Relaxed structures: Cs2In2As2S

The outermost plane of Cs on both faces of a (110) film of Cs2In2As2S was replaced by K, Rb or Tl. The film has 21 atoms in its cell. They relaxed, at the in-plane lattice that an earlier step gave it.

A (110) film of Cs2In2As2S, about 12 Å thick (on the ordered crystal's own axes), relaxed in PBEsol (VASP):
21
Lattice="7.5304 0.0002 0 -3.0166 7.5437 0 0 0 24.7754" pbc="T T F"
Cs 2.956 5.3 6.492
As -0.337 6.307 7.6
S 6.485 0.852 7.684
In 4.059 0.839 8.045
In 1.09 0.36 8.988
As 2.577 2.734 9.07
Cs -1.112 3.533 9.883
Cs 2.164 6.067 10.791
In 2.663 1.857 11.593
As -1.793 7.087 11.553
S 5.017 1.504 12.388
In -0.16 1.151 13.182
As 1.28 3.465 13.222
Cs 4.853 4.485 13.984
Cs 0.599 7.019 14.893
As -0.073 0.274 15.705
In 1.414 2.649 15.788
In 5.976 2.17 16.73
S 3.549 2.157 17.092
As -0.176 4.245 17.176
Cs 4.061 5.252 18.284

A (110) film of Cs2In2As2S, about 12 Å thick (on the ordered crystal's own axes), with K for the outermost Cs, relaxed in PBEsol (VASP):
21
Lattice="7.5304 0.0002 0 -3.0166 7.5437 0 0 0 24.7861" pbc="T T F"
K 2.635 5.284 6.808
As -0.388 6.275 7.621
S 6.435 0.597 7.717
In 4.009 0.807 8.042
In 1.066 0.326 9.016
As 2.55 2.72 9.059
Cs -1.158 3.468 9.814
Cs 2.139 6.069 10.812
In 2.661 1.86 11.596
As -1.777 7.083 11.577
S 5.017 1.504 12.393
In -0.157 1.148 13.19
As 1.265 3.469 13.209
Cs 4.879 4.483 13.974
Cs 0.645 7.084 14.972
As -0.046 0.288 15.727
In 1.438 2.683 15.77
In 6.025 2.201 16.744
S 3.6 2.412 17.069
As -0.125 4.277 17.165
K 4.383 5.268 17.978

A (110) film of Cs2In2As2S, about 12 Å thick (on the ordered crystal's own axes), with Rb for the outermost Cs, relaxed in PBEsol (VASP):
21
Lattice="7.5304 0.0002 0 -3.0166 7.5437 0 0 0 24.7861" pbc="T T F"
Rb 2.784 5.279 6.653
As -0.363 6.284 7.616
S 6.462 0.71 7.697
In 4.035 0.816 8.047
In 1.079 0.337 9.005
As 2.565 2.722 9.066
Cs -1.132 3.491 9.846
Cs 2.158 6.065 10.803
In 2.662 1.858 11.598
As -1.784 7.084 11.57
S 5.017 1.504 12.393
In -0.159 1.151 13.188
As 1.271 3.468 13.216
Cs 4.859 4.488 13.984
Cs 0.619 7.061 14.94
As -0.061 0.287 15.72
In 1.425 2.672 15.781
In 6 2.193 16.739
S 3.572 2.299 17.089
As -0.15 4.268 17.17
Rb 4.234 5.273 18.133

A (110) film of Cs2In2As2S, about 12 Å thick (on the ordered crystal's own axes), with Tl for the outermost Cs, relaxed in PBEsol (VASP):
21
Lattice="7.5304 0.0002 0 -3.0166 7.5437 0 0 0 24.7861" pbc="T T F"
Tl 2.183 5.183 6.905
As -0.501 6.297 7.487
S 6.329 0.316 7.87
In 3.919 0.812 7.965
As 2.479 2.708 9.047
In 1.029 0.287 9.069
Cs -1.258 3.458 9.7
Cs 2.107 6.081 10.796
In 2.658 1.853 11.599
As -1.758 7.064 11.617
S 5.017 1.504 12.393
In -0.155 1.155 13.187
As 1.245 3.488 13.169
Cs 4.911 4.471 13.99
Cs 0.745 7.094 15.086
As 0.025 0.3 15.739
In 1.475 2.722 15.717
In 6.115 2.197 16.821
S 3.705 2.692 16.916
As -0.012 4.255 17.299
Tl 4.835 5.369 17.882
